Relaxed structures from a DFT study of interstitial Mo at the 1/2⟨111⟩ screw dislocation in Mo (Im-3m)

They can include metastable forms and reference structures, such as a clean host or a free molecule. Learned potentials proposed many of the starting structures, and made any amorphous part.

The defect in the dipole's cell (Mo694), relaxed in PBEsol with the first 486 atoms held:
694
Lattice="26.8772 -24.396 1.3538 26.8772 24.396 -1.3538 0 0 8.1315" pbc="T T T"
Mo 27.551 21.079 -1.038
Mo 37.763 12.198 -0.619
Mo 14.741 12.197 -0.55
Mo 18.612 9.994 -0.378
Mo 33.944 9.976 -0.445
Mo 18.611 14.401 -0.379
Mo 33.944 14.419 -0.445
Mo 18.619 5.584 -0.28
Mo 22.465 7.778 -0.258
Mo 30.125 7.75 -0.296
Mo 26.304 9.98 -0.275
Mo 22.466 12.197 -0.3
Mo 30.128 12.197 -0.337
Mo 26.304 14.414 -0.275
Mo 22.464 16.616 -0.258
Mo 30.125 16.645 -0.294
Mo 26.291 5.543 -0.197
Mo 26.291 18.851 -0.195
Mo 30.104 21.093 -0.162
Mo 18.591 1.157 -0.052
Mo 9.552 3.385 -0.087
Mo 22.445 3.35 -0.132
Mo 26.25 1.105 -0.048
Mo 26.25 23.29 -0.046
Mo 9.573 7.785 0.066
Mo 18.54 -3.298 0.217
Mo 14.756 -1.093 0.219
Mo 13.46 5.582 0.335
Mo 13.452 9.99 0.295
Mo 36.489 14.414 0.348
Mo 4.481 -1.073 0.375
Mo 14.707 -5.544 0.492
Mo 8.275 1.167 0.533
Mo 17.328 7.789 0.514
Mo 17.321 12.197 0.467
Mo 32.672 12.197 0.495
Mo 32.671 16.646 0.538
Mo 4.43 3.369 0.609
Mo 21.183 9.991 0.593
Mo 28.854 9.975 0.601
Mo 25.027 12.197 0.622
Mo 21.183 14.403 0.593
Mo 28.854 14.42 0.602
Mo 10.887 -7.77 0.749
Mo 13.476 1.164 0.683
Mo 17.332 3.379 0.684
Mo 28.844 5.531 0.683
Mo 21.181 5.573 0.682
Mo 25.023 7.767 0.661
Mo 25.022 16.627 0.661
Mo 28.843 18.864 0.685
Mo 10.882 -3.336 0.824
Mo 28.804 1.088 0.845
Mo 24.998 3.333 0.777
Mo 8.274 5.585 0.841
Mo 24.997 21.062 0.779
Mo 24.946 -1.106 0.948
Mo 21.143 1.14 0.86
Mo 7.066 -5.528 0.996
Mo 28.752 -3.35 1.032
Mo 17.288 -1.068 1.019
Mo 24.905 -18.852 1.096
Mo 24.905 -5.544 1.097
Mo 21.092 -3.304 1.065
Mo 12.16 3.405 1.129
Mo 12.16 7.783 1.13
Mo 32.578 -18.811 1.182
Mo 28.732 -16.617 1.158
Mo 24.893 -14.415 1.175
Mo 21.069 -12.198 1.237
Mo 28.731 -12.198 1.2
Mo 24.893 -9.98 1.175
Mo 21.071 -7.75 1.196
Mo 28.732 -7.779 1.159
Mo 7.031 -1.067 1.238
Mo 32.585 -14.402 1.279
Mo 17.252 -9.977 1.346
Mo 32.585 -9.994 1.279
Mo 17.254 -5.528 1.26
Mo 16.033 9.992 1.327
Mo 35.216 12.198 1.302
Mo 35.217 16.638 1.335
Mo 36.455 -12.198 1.45
Mo 13.438 -3.337 1.432
Mo 3.176 1.141 1.397
Mo 16.046 5.584 1.418
Mo 31.4 9.973 1.448
Mo 31.4 14.422 1.449
Mo 13.434 -12.198 1.52
Mo 13.433 -7.771 1.506
Mo 19.9 7.787 1.502
Mo 23.747 9.985 1.53
Mo 19.897 12.197 1.456
Mo 27.58 12.197 1.513
Mo 23.747 14.409 1.53
Mo 31.394 18.871 1.538
Mo 10.846 1.166 1.581
Mo 6.988 3.379 1.576
Mo 19.891 3.368 1.649
Mo 23.737 5.558 1.61
Mo 27.576 7.757 1.552
Mo 27.576 16.637 1.553
Mo 23.736 18.836 1.611
Mo 16.045 1.166 1.726
Mo 27.551 3.316 1.671
Mo 27.551 21.079 1.672
Mo 27.5 -23.273 1.845
Mo 9.613 -5.544 1.763
Mo 27.5 -1.123 1.845
Mo 23.697 1.122 1.766
Mo 23.645 -3.317 1.94
Mo 19.838 -1.074 1.882
Mo 10.861 5.582 1.923
Mo 27.46 -18.837 2
Mo 27.46 -5.559 2.001
Mo 5.78 -3.297 2.04
Mo 9.564 -1.092 2.039
Mo 23.621 -16.638 2.058
Mo 31.297 -16.608 2.109
Mo 27.449 -14.409 2.081
Mo 23.616 -12.198 2.098
Mo 27.449 -9.986 2.081
Mo 23.62 -7.758 2.059
Mo 31.297 -7.788 2.109
Mo 19.802 -5.525 2.075
Mo 15.989 -3.308 2.129
Mo 37.763 12.198 2.091
Mo 19.796 -14.423 2.162
Mo 31.3 -12.198 2.155
Mo 19.796 -9.974 2.163
Mo 1.927 -1.089 2.201
Mo 14.747 7.785 2.193
Mo 14.741 12.197 2.161
Mo 35.164 -14.403 2.285
Mo 15.981 -12.198 2.309
Mo 35.163 -9.993 2.284
Mo 15.98 -7.759 2.277
Mo 51.823 1.105 2.303
Mo 5.729 1.157 2.31
Mo 14.768 3.384 2.347
Mo 18.612 9.994 2.332
Mo 33.944 9.976 2.265
Mo 18.611 14.401 2.332
Mo 33.944 14.419 2.266
Mo 18.619 5.584 2.431
Mo 30.125 7.75 2.415
Mo 26.304 9.98 2.436
Mo 22.466 12.197 2.411
Mo 30.128 12.197 2.373
Mo 26.304 14.414 2.436
Mo 30.125 16.645 2.417
Mo 39.037 -12.198 2.483
Mo 12.16 -9.986 2.483
Mo 12.16 -5.555 2.483
Mo 12.159 -1.109 2.486
Mo 26.291 5.543 2.514
Mo 22.465 7.778 2.452
Mo 22.464 16.616 2.452
Mo 26.291 18.851 2.515
Mo 30.104 21.093 2.549
Mo 9.552 3.385 2.624
Mo 22.445 3.35 2.579
Mo 26.25 1.105 2.663
Mo 18.591 1.157 2.659
Mo 26.25 23.29 2.665
Mo 26.199 -21.062 2.832
Mo 8.331 -3.307 2.838
Mo 26.198 -3.333 2.834
Mo 22.392 -1.089 2.766
Mo 9.573 7.785 2.777
Mo 30.016 -18.822 2.929
Mo 26.174 -16.628 2.949
Mo 26.174 -7.768 2.95
Mo 30.016 -5.574 2.929
Mo 22.352 -5.531 2.928
Mo 18.54 -3.298 2.928
Mo 14.756 -1.093 2.93
Mo 22.342 -14.42 3.009
Mo 30.013 -14.404 3.018
Mo 26.17 -12.198 2.989
Mo 22.342 -9.975 3.01
Mo 30.013 -9.992 3.018
Mo 13.46 5.582 3.046
Mo 13.452 9.99 3.005
Mo 33.869 -16.606 3.099
Mo 18.525 -12.198 3.116
Mo 33.875 -12.198 3.144
Mo 18.525 -7.75 3.074
Mo 4.481 -1.073 3.086
Mo 36.489 14.414 3.059
Mo 14.707 -5.544 3.203
Mo 8.275 1.167 3.243
Mo 17.328 7.789 3.224
Mo 17.321 12.197 3.178
Mo 32.672 12.197 3.205
Mo 32.671 16.646 3.249
Mo 37.745 -14.406 3.317
Mo 14.708 -9.982 3.263
Mo 4.43 3.369 3.32
Mo 21.183 9.991 3.303
Mo 28.854 9.975 3.312
Mo 25.027 12.197 3.332
Mo 21.183 14.403 3.303
Mo 28.854 14.42 3.313
Mo 13.476 1.164 3.394
Mo 17.332 3.379 3.394
Mo 28.844 5.531 3.393
Mo 21.181 5.573 3.393
Mo 25.023 7.767 3.371
Mo 25.022 16.627 3.372
Mo 28.844 18.864 3.396
Mo 10.887 -7.77 3.459
Mo 10.882 -3.336 3.535
Mo 24.998 3.333 3.488
Mo 24.997 21.062 3.489
Mo 21.143 1.14 3.571
Mo 28.804 1.088 3.556
Mo 8.274 5.585 3.552
Mo 28.753 -21.045 3.743
Mo 7.066 -5.528 3.707
Mo 28.752 -3.35 3.743
Mo 17.288 -1.068 3.73
Mo 24.946 -1.106 3.658
Mo 24.905 -18.852 3.806
Mo 24.905 -5.544 3.808
Mo 21.092 -3.304 3.775
Mo 12.16 3.405 3.839
Mo 12.16 7.783 3.84
Mo 32.578 -18.811 3.893
Mo 28.732 -16.617 3.869
Mo 24.893 -14.415 3.885
Mo 21.069 -12.198 3.948
Mo 28.731 -12.198 3.911
Mo 24.893 -9.98 3.886
Mo 21.071 -7.75 3.906
Mo 28.732 -7.779 3.869
Mo 7.031 -1.067 3.949
Mo 32.585 -14.402 3.989
Mo 32.585 -9.994 3.989
Mo 17.254 -5.528 3.97
Mo 16.033 9.992 4.037
Mo 35.216 12.198 4.013
Mo 35.217 16.638 4.045
Mo 17.253 -9.977 4.056
Mo 13.438 -3.337 4.143
Mo 3.176 1.141 4.108
Mo 16.046 5.584 4.129
Mo 13.434 -12.198 4.23
Mo 36.455 -12.198 4.161
Mo 13.433 -7.771 4.217
Mo 19.9 7.787 4.213
Mo 23.747 9.985 4.24
Mo 31.4 9.973 4.158
Mo 19.897 12.197 4.166
Mo 27.58 12.197 4.223
Mo 23.747 14.409 4.24
Mo 31.4 14.422 4.159
Mo 31.394 18.871 4.248
Mo 10.846 1.166 4.292
Mo 6.988 3.379 4.286
Mo 23.737 5.558 4.321
Mo 27.576 7.757 4.262
Mo 27.576 16.637 4.264
Mo 23.736 18.836 4.321
Mo 16.045 1.166 4.437
Mo 27.551 3.316 4.381
Mo 19.891 3.368 4.359
Mo 27.551 21.079 4.383
Mo 9.613 -5.544 4.473
Mo 23.697 1.122 4.476
Mo 27.5 -23.273 4.556
Mo 19.838 -1.074 4.593
Mo 27.5 -1.123 4.556
Mo 10.861 5.582 4.634
Mo 27.46 -18.837 4.71
Mo 27.46 -5.559 4.711
Mo 23.645 -3.317 4.651
Mo 9.564 -1.092 4.749
Mo 23.621 -16.638 4.768
Mo 31.297 -16.608 4.82
Mo 27.449 -14.409 4.792
Mo 23.616 -12.198 4.809
Mo 27.449 -9.986 4.792
Mo 23.62 -7.758 4.77
Mo 31.297 -7.788 4.819
Mo 19.802 -5.525 4.785
Mo 5.78 -3.298 4.751
Mo 15.989 -3.308 4.839
Mo 37.763 12.198 4.802
Mo 19.796 -14.423 4.873
Mo 31.3 -12.198 4.865
Mo 19.796 -9.974 4.874
Mo 1.927 -1.089 4.911
Mo 14.747 7.785 4.903
Mo 14.741 12.197 4.871
Mo 35.164 -14.403 4.996
Mo 15.981 -12.198 5.019
Mo 35.163 -9.993 4.995
Mo 15.98 -7.759 4.987
Mo 51.823 1.105 5.013
Mo 5.729 1.157 5.021
Mo 18.612 9.994 5.043
Mo 33.944 9.976 4.976
Mo 18.611 14.401 5.042
Mo 33.944 14.419 4.976
Mo 14.768 3.384 5.058
Mo 18.619 5.584 5.141
Mo 30.125 7.75 5.125
Mo 26.304 9.98 5.146
Mo 22.466 12.197 5.121
Mo 30.128 12.197 5.084
Mo 26.304 14.414 5.146
Mo 30.125 16.645 5.127
Mo 39.037 -12.198 5.193
Mo 12.16 -9.986 5.193
Mo 12.16 -5.555 5.193
Mo 12.159 -1.109 5.196
Mo 26.291 5.543 5.224
Mo 22.465 7.778 5.163
Mo 22.464 16.616 5.163
Mo 26.291 18.851 5.226
Mo 9.552 3.385 5.334
Mo 22.445 3.35 5.289
Mo 30.104 21.093 5.259
Mo 26.25 1.105 5.373
Mo 18.591 1.157 5.369
Mo 26.25 23.29 5.375
Mo 26.199 -21.062 5.543
Mo 8.331 -3.307 5.549
Mo 26.198 -3.333 5.544
Mo 22.392 -1.089 5.476
Mo 9.573 7.785 5.487
Mo 30.016 -18.822 5.64
Mo 30.016 -5.574 5.639
Mo 22.352 -5.531 5.639
Mo 18.54 -3.298 5.638
Mo 14.756 -1.093 5.64
Mo 26.174 -16.628 5.66
Mo 22.342 -14.42 5.719
Mo 30.013 -14.404 5.729
Mo 26.17 -12.198 5.7
Mo 22.342 -9.975 5.72
Mo 30.013 -9.992 5.729
Mo 26.174 -7.768 5.661
Mo 13.452 9.99 5.716
Mo 33.869 -16.606 5.809
Mo 18.525 -12.198 5.827
Mo 18.525 -7.75 5.785
Mo 4.481 -1.073 5.796
Mo 13.46 5.582 5.756
Mo 36.489 14.414 5.769
Mo 33.875 -12.198 5.854
Mo 14.707 -5.544 5.913
Mo 17.328 7.789 5.935
Mo 17.321 12.197 5.888
Mo 32.672 12.197 5.916
Mo 37.745 -14.406 6.027
Mo 14.708 -9.982 5.973
Mo 8.275 1.167 5.954
Mo 4.43 3.369 6.03
Mo 21.183 9.991 6.014
Mo 28.854 9.975 6.022
Mo 25.027 12.197 6.043
Mo 21.183 14.403 6.014
Mo 28.854 14.42 6.024
Mo 32.671 16.646 5.96
Mo 13.476 1.164 6.105
Mo 17.332 3.379 6.105
Mo 28.844 5.531 6.104
Mo 21.181 5.573 6.103
Mo 25.023 7.767 6.082
Mo 25.022 16.627 6.083
Mo 28.844 18.864 6.107
Mo 10.887 -7.77 6.17
Mo 10.882 -3.336 6.245
Mo 24.998 3.333 6.198
Mo 24.997 21.062 6.2
Mo 21.143 1.14 6.281
Mo 28.804 1.088 6.266
Mo 8.274 5.585 6.262
Mo 7.066 -5.528 6.417
Mo 17.288 -1.068 6.44
Mo 24.946 -1.106 6.369
Mo 28.753 -21.045 6.454
Mo 24.905 -18.852 6.517
Mo 24.905 -5.544 6.518
Mo 28.752 -3.35 6.453
Mo 21.092 -3.304 6.486
Mo 32.578 -18.811 6.603
Mo 28.732 -16.617 6.579
Mo 24.893 -14.415 6.596
Mo 28.731 -12.198 6.621
Mo 24.893 -9.98 6.596
Mo 21.071 -7.75 6.617
Mo 28.732 -7.779 6.58
Mo 12.16 3.405 6.55
Mo 12.16 7.783 6.551
Mo 32.585 -14.402 6.7
Mo 21.069 -12.198 6.658
Mo 32.585 -9.994 6.7
Mo 17.254 -5.528 6.681
Mo 7.031 -1.067 6.659
Mo 16.033 9.992 6.748
Mo 35.216 12.198 6.724
Mo 17.253 -9.977 6.767
Mo 3.176 1.141 6.819
Mo 16.046 5.584 6.839
Mo 35.217 16.638 6.756
Mo 13.434 -12.198 6.941
Mo 36.455 -12.198 6.871
Mo 13.433 -7.771 6.927
Mo 13.438 -3.337 6.854
Mo 19.9 7.787 6.924
Mo 31.4 9.973 6.869
Mo 19.897 12.197 6.877
Mo 27.58 12.197 6.934
Mo 31.4 14.422 6.87
Mo 10.846 1.166 7.003
Mo 6.988 3.379 6.997
Mo 23.737 5.558 7.032
Mo 27.576 7.757 6.973
Mo 23.747 9.985 6.951
Mo 23.747 14.409 6.951
Mo 27.576 16.637 6.974
Mo 23.736 18.836 7.032
Mo 31.394 18.871 6.959
Mo 16.045 1.166 7.148
Mo 27.551 3.316 7.092
Mo 19.891 3.368 7.07
Mo 9.613 -5.544 7.184
Mo 23.697 1.122 7.187
Mo 27.5 -23.273 7.266
Mo 19.838 -1.074 7.304
Mo 27.5 -1.123 7.266
Mo 10.861 5.582 7.345
Mo 27.46 -18.837 7.421
Mo 27.46 -5.559 7.421
Mo 23.645 -3.317 7.361
Mo 23.621 -16.638 7.479
Mo 31.297 -16.608 7.53
Mo 27.449 -14.409 7.502
Mo 23.616 -12.198 7.519
Mo 27.449 -9.986 7.502
Mo 23.62 -7.758 7.48
Mo 31.297 -7.788 7.529
Mo 19.802 -5.525 7.496
Mo 5.78 -3.297 7.462
Mo 15.989 -3.308 7.55
Mo 9.564 -1.092 7.46
Mo 19.796 -14.423 7.583
Mo 31.3 -12.198 7.575
Mo 19.796 -9.974 7.584
Mo 1.927 -1.089 7.622
Mo 14.747 7.785 7.614
Mo 35.164 -14.403 7.705
Mo 15.981 -12.198 7.729
Mo 35.163 -9.993 7.705
Mo 15.98 -7.759 7.698
Mo 51.823 1.105 7.724
Mo 5.729 1.157 7.732
Mo 14.768 3.384 7.769
Mo 39.037 -12.198 7.903
Mo 12.16 -9.986 7.904
Mo 12.16 -5.555 7.904
Mo 12.159 -1.109 7.907
Mo 22.392 -1.089 8.187
Mo 26.199 -21.062 8.253
Mo 30.016 -5.574 8.349
Mo 22.352 -5.531 8.349
Mo 8.33 -3.307 8.26
Mo 26.198 -3.333 8.254
Mo 30.016 -18.822 8.35
Mo 26.174 -16.628 8.37
Mo 22.342 -14.42 8.429
Mo 30.013 -14.404 8.439
Mo 26.17 -12.198 8.41
Mo 22.342 -9.975 8.43
Mo 30.013 -9.992 8.439
Mo 26.174 -7.768 8.371
Mo 33.869 -16.606 8.519
Mo 18.525 -12.198 8.537
Mo 18.525 -7.75 8.495
Mo 33.875 -12.198 8.564
Mo 37.745 -14.406 8.737
Mo 14.708 -9.982 8.684
Mo 28.753 -21.045 9.164
Mo 30.094 3.305 -0.155
Mo 44.148 5.558 -0.086
Mo 33.86 -3.382 0.218
Mo 37.755 -1.15 0.225
Mo 40.225 0.281 0.223
Mo 40.311 3.296 0.157
Mo 40.31 7.776 0.174
Mo 46.773 -3.372 0.267
Mo 42.884 -1.152 0.284
Mo 50.58 -1.127 0.402
Mo 36.473 5.565 0.447
Mo 36.489 9.985 0.357
Mo 37.715 -5.615 0.537
Mo 46.751 1.073 0.512
Mo 32.665 7.754 0.545
Mo 37.741 -10.001 0.596
Mo 36.343 1.103 0.743
Mo 32.629 3.303 0.706
Mo 46.696 5.54 0.721
Mo 21.185 18.819 0.67
Mo 41.624 -7.806 0.807
Mo 42.924 3.362 0.775
Mo 41.637 -3.431 0.892
Mo 42.857 7.771 0.935
Mo 45.501 -5.589 1.045
Mo 32.597 -1.162 0.965
Mo 39.037 9.992 1.138
Mo 21.077 -16.64 1.197
Mo 32.574 -5.586 1.177
Mo 36.419 -3.379 1.24
Mo 49.326 -3.356 1.211
Mo 39.037 5.568 1.174
Mo 45.478 -1.166 1.264
Mo 16.035 14.395 1.317
Mo 17.253 -14.413 1.351
Mo 36.442 -7.797 1.403
Mo 49.283 1.087 1.4
Mo 35.21 7.769 1.352
Mo 35.148 3.326 1.537
Mo 31.382 5.53 1.547
Mo 19.903 16.606 1.492
Mo 40.327 -10.002 1.637
Mo 40.332 -5.62 1.639
Mo 45.455 3.324 1.574
Mo 31.34 1.072 1.744
Mo 41.837 1.241 1.747
Mo 38.693 1.315 1.655
Mo 44.209 -7.801 1.847
Mo 23.654 -21.078 1.935
Mo 35.144 -1.167 1.907
Mo 41.589 5.558 1.875
Mo 41.584 9.989 1.917
Mo 31.303 -3.371 1.966
Mo 44.21 -3.383 1.979
Mo 40.364 -1.3 2.012
Mo 37.761 7.781 2.13
Mo 35.14 -5.592 2.18
Mo 48.036 -1.149 2.199
Mo 37.656 3.442 2.307
Mo 39.009 -3.45 2.416
Mo 44.263 1.086 2.373
Mo 47.992 3.31 2.414
Mo 33.92 5.542 2.378
Mo 39.029 -7.806 2.455
Mo 33.872 1.066 2.621
Mo 30.094 3.305 2.556
Mo 44.145 5.553 2.622
Mo 42.928 -5.608 2.717
Mo 30.049 -1.142 2.756
Mo 22.363 -18.86 2.926
Mo 33.857 -3.382 2.926
Mo 37.677 -1.183 2.934
Mo 40.307 3.387 2.873
Mo 40.309 7.783 2.883
Mo 46.779 -3.375 2.973
Mo 42.96 -1.178 3.006
Mo 18.532 -16.632 3.08
Mo 33.865 -7.794 3.091
Mo 50.58 -1.126 3.113
Mo 36.488 9.986 3.068
Mo 37.719 -5.612 3.238
Mo 46.759 1.076 3.223
Mo 36.457 5.581 3.17
Mo 37.741 -10 3.307
Mo 32.665 7.755 3.257
Mo 32.632 3.303 3.421
Mo 46.696 5.539 3.432
Mo 21.184 18.818 3.381
Mo 41.624 -7.808 3.516
Mo 36.369 1.08 3.495
Mo 42.906 3.372 3.52
Mo 41.661 -3.448 3.61
Mo 42.856 7.772 3.645
Mo 32.596 -1.162 3.678
Mo 45.503 -5.591 3.753
Mo 39.037 9.991 3.85
Mo 21.076 -16.64 3.907
Mo 32.575 -5.586 3.888
Mo 49.327 -3.355 3.923
Mo 39.033 5.586 3.894
Mo 36.413 -3.401 3.954
Mo 45.498 -1.171 3.977
Mo 16.034 14.394 4.027
Mo 17.253 -14.414 4.061
Mo 36.442 -7.798 4.115
Mo 38.955 1.133 4.115
Mo 49.282 1.088 4.114
Mo 35.21 7.768 4.066
Mo 35.166 3.319 4.25
Mo 19.904 16.604 4.203
Mo 40.327 -10.002 4.347
Mo 40.325 -5.624 4.34
Mo 41.674 1.114 4.274
Mo 45.452 3.318 4.28
Mo 31.383 5.529 4.258
Mo 40.335 -1.247 4.475
Mo 31.344 1.073 4.453
Mo 23.654 -21.078 4.646
Mo 44.21 -7.802 4.555
Mo 35.129 -1.173 4.618
Mo 41.587 5.576 4.592
Mo 41.585 9.989 4.627
Mo 31.302 -3.37 4.675
Mo 44.234 -3.397 4.69
Mo 37.763 7.78 4.845
Mo 35.142 -5.591 4.89
Mo 48.032 -1.149 4.91
Mo 44.241 1.069 5.043
Mo 37.712 3.383 4.977
Mo 38.99 -3.461 5.086
Mo 47.991 3.31 5.126
Mo 33.924 5.539 5.09
Mo 39.029 -7.807 5.165
Mo 33.872 1.067 5.339
Mo 30.094 3.304 5.267
Mo 44.154 5.562 5.336
Mo 42.939 -5.634 5.428
Mo 30.047 -1.143 5.467
Mo 22.362 -18.859 5.636
Mo 33.858 -3.383 5.642
Mo 37.684 -1.198 5.646
Mo 40.324 3.373 5.567
Mo 40.31 7.783 5.6
Mo 46.778 -3.377 5.69
Mo 42.96 -1.201 5.699
Mo 18.53 -16.636 5.789
Mo 33.866 -7.793 5.802
Mo 50.579 -1.126 5.824
Mo 36.489 9.985 5.779
Mo 46.744 1.072 5.937
Mo 36.473 5.56 5.881
Mo 37.741 -10 6.017
Mo 37.717 -5.613 5.955
Mo 32.666 7.755 5.967
Mo 32.633 3.302 6.131
Mo 46.697 5.54 6.143
Mo 21.185 18.818 6.093
Mo 41.626 -7.813 6.228
Mo 36.383 1.092 6.166
Mo 42.928 3.378 6.19
Mo 41.686 -3.529 6.281
Mo 32.594 -1.163 6.387
Mo 42.858 7.775 6.357
Mo 45.504 -5.592 6.468
Mo 21.077 -16.639 6.617
Mo 32.574 -5.585 6.598
Mo 49.327 -3.356 6.633
Mo 38.912 1.187 6.577
Mo 39.033 5.558 6.604
Mo 39.038 9.991 6.56
Mo 36.424 -3.392 6.666
Mo 45.482 -1.16 6.693
Mo 16.034 14.395 6.739
Mo 17.254 -14.413 6.772
Mo 36.44 -7.8 6.824
Mo 49.286 1.087 6.822
Mo 41.852 1.184 6.804
Mo 35.21 7.768 6.774
Mo 40.358 -1.572 6.935
Mo 19.902 16.606 6.914
Mo 35.171 3.323 6.952
Mo 45.458 3.316 6.986
Mo 31.383 5.528 6.969
Mo 40.327 -10.003 7.058
Mo 40.323 -5.644 7.053
Mo 31.345 1.072 7.166
Mo 44.211 -7.802 7.27
Mo 35.153 -1.178 7.332
Mo 41.581 5.556 7.303
Mo 41.584 9.988 7.34
Mo 23.653 -21.078 7.357
Mo 31.303 -3.371 7.387
Mo 44.22 -3.385 7.41
Mo 35.142 -5.59 7.602
Mo 48.032 -1.148 7.621
Mo 37.763 7.777 7.553
Mo 37.715 3.354 7.697
Mo 38.995 -3.499 7.839
Mo 44.238 1.09 7.786
Mo 47.99 3.309 7.837
Mo 33.926 5.537 7.8
Mo 39.028 -7.81 7.879
Mo 33.869 1.065 8.04
Mo 42.932 -5.611 8.152
Mo 30.049 -1.143 8.177
Mo 22.362 -18.859 8.347
Mo 18.53 -16.634 8.503
Mo 33.864 -7.793 8.513
